Relaxed surfaces of HgP2 (Pna21)

Miller indices refer to the conventional cell with roughly a = 10.0 Å, b = 5.5 Å, c = 5.2 Å. A slab's termination, or an adsorbate's site, needn't be the most stable one. Unless it was free, the lattice is the bulk crystal's, which may come from another functional.

A (110) slab (12 Hg and 24 P atoms), relaxed in r2SCAN:
36
Lattice="5.1516 0 0 0 11.2715 0 0 0 27.9786" pbc="T T F"
P 0.285 3.912 8.004
P 3.164 9.429 7.955
Hg 1.312 1.723 8.056
P 2.12 5.151 8.179
Hg 1.429 7.507 8.453
P 2.198 10.997 9.069
P 4.629 8.759 9.499
P 4.588 3.523 10.021
P 2.971 5.007 10.194
Hg 3.966 1.098 10.418
P 0.519 10.433 10.405
Hg 3.838 7.249 11.358
Hg 1.245 3.978 11.783
P 3.053 0.755 12.876
P 0.47 6.268 12.939
Hg 1.253 10.164 12.951
P 2.046 7.804 13.117
P 2.042 2.513 13.676
P 4.617 0.119 14.303
P 4.622 6.099 14.862
Hg 3.829 3.739 15.027
P 3.046 7.636 15.04
P 0.477 1.876 15.103
Hg 3.821 9.926 16.196
Hg 1.262 6.654 16.621
Hg 1.39 1.533 17.561
P 3.095 3.47 17.573
P 0.396 8.896 17.785
P 2.012 10.38 17.957
P 2.053 5.144 18.48
P 4.774 2.906 18.91
Hg 4.004 6.396 19.526
P 4.695 8.752 19.8
Hg 3.888 0.909 19.923
P 0.588 4.475 20.023
P 2.861 9.991 19.974

A (100) slab (8 Hg and 16 P atoms), relaxed in r2SCAN:
24
Lattice="5.1516 0 0 0 5.4464 0 0 0 32.0723" pbc="T T F"
P 1.951 5.229 7.249
Hg 3.625 3.366 7.565
P 3.037 1.152 8.549
P 0.586 4.231 8.709
P 4.678 0.327 9.807
Hg 1.311 2.126 10.206
Hg 3.913 4.831 11.999
P 2.104 3.053 12.394
P 3.105 1.458 13.487
P 0.529 3.957 13.653
P 4.676 2.366 14.749
Hg 1.327 0.583 15.131
Hg 3.902 3.306 16.941
P 2.1 5.089 17.324
P 3.105 1.233 18.419
P 0.529 4.182 18.586
P 4.68 0.329 19.678
Hg 1.338 2.108 20.073
Hg 3.887 4.849 21.866
P 2.102 3.05 22.265
P 3.161 1.508 23.363
P 0.461 3.875 23.523
Hg 1.049 0.643 24.507
P 4.527 2.506 24.823

A (111) slab (12 Hg and 24 P atoms), relaxed in r2SCAN with the first 12 atoms held:
36
Lattice="7.4968 0 0 3.5401 10.5542 0 0 0 23.0943" pbc="T T F"
P 5.878 6.097 10.63
Hg 7.738 7.881 10.569
P 2.294 6.194 10.833
P 5.62 1.979 11.123
Hg 3.989 9.568 11.209
Hg 3.087 2.312 11.337
P 4.138 7.089 11.562
Hg 6.836 3.999 11.977
P 1.872 4.391 12.038
P 6.087 0.308 12.437
P 2.502 0.101 12.525
P 7.887 9.502 12.477
P 9.363 7.337 6.942
P 5.919 7.351 7.153
P 1.831 3.16 7.4
Hg 3.822 8.702 7.67
P 7.744 8.194 8.027
Hg 7.126 3.976 8.102
Hg 4.057 0.092 8.346
Hg 2.783 5.264 8.447
P 5.417 5.694 8.516
P 2.128 1.638 8.903
P 0.371 0.301 8.984
P 6.087 1.542 8.986
Hg 4.289 6.238 14.087
P 2.317 4.639 14.163
P 6.397 4.798 14.373
P 2.226 0.623 14.647
Hg 7.968 8.094 14.65
Hg 7.408 1.475 15.152
Hg 3.995 2.226 15.168
P 8.205 5.682 15.226
P 4.239 8.357 15.546
P 10.08 9.51 15.527
P 6.009 3.325 15.946
P 6.096 9.431 15.898

A (011) slab (12 Hg and 24 P atoms), relaxed in r2SCAN with the first 12 atoms held:
36
Lattice="7.4968 0 0 0 9.8683 0 0 0 23.966" pbc="T T F"
P 2.08 1.177 10.813
P 5.829 3.757 10.813
Hg 7.044 1.565 10.894
Hg 3.296 3.369 10.894
Hg 0.658 6.499 11.945
Hg 4.406 8.303 11.945
P 2.547 0.081 12.634
P 6.295 4.853 12.634
P 2.711 5.015 12.789
P 6.459 9.787 12.789
P 4.555 6.111 13.153
P 0.807 8.691 13.153
P 5.848 0.896 6.873
P 2.1 4.038 6.873
Hg 3.91 2.371 7.117
Hg 0.162 2.563 7.117
Hg 4.319 6.393 8.828
Hg 0.57 8.409 8.828
P 2.573 0.103 8.929
P 6.1 0.125 8.909
P 2.352 4.809 8.909
P 6.321 4.831 8.929
P 0.589 6.017 9.409
P 4.337 8.785 9.409
Hg 3.62 1.753 14.496
Hg 7.368 3.181 14.496
P 6.03 1.138 14.555
P 2.281 3.796 14.555
Hg 4.622 6.251 15.802
Hg 0.874 8.551 15.802
P 2.927 0.026 16.382
P 6.339 0.08 16.424
P 2.591 4.854 16.424
P 6.675 4.908 16.382
P 0.812 6.102 16.495
P 4.561 8.7 16.495
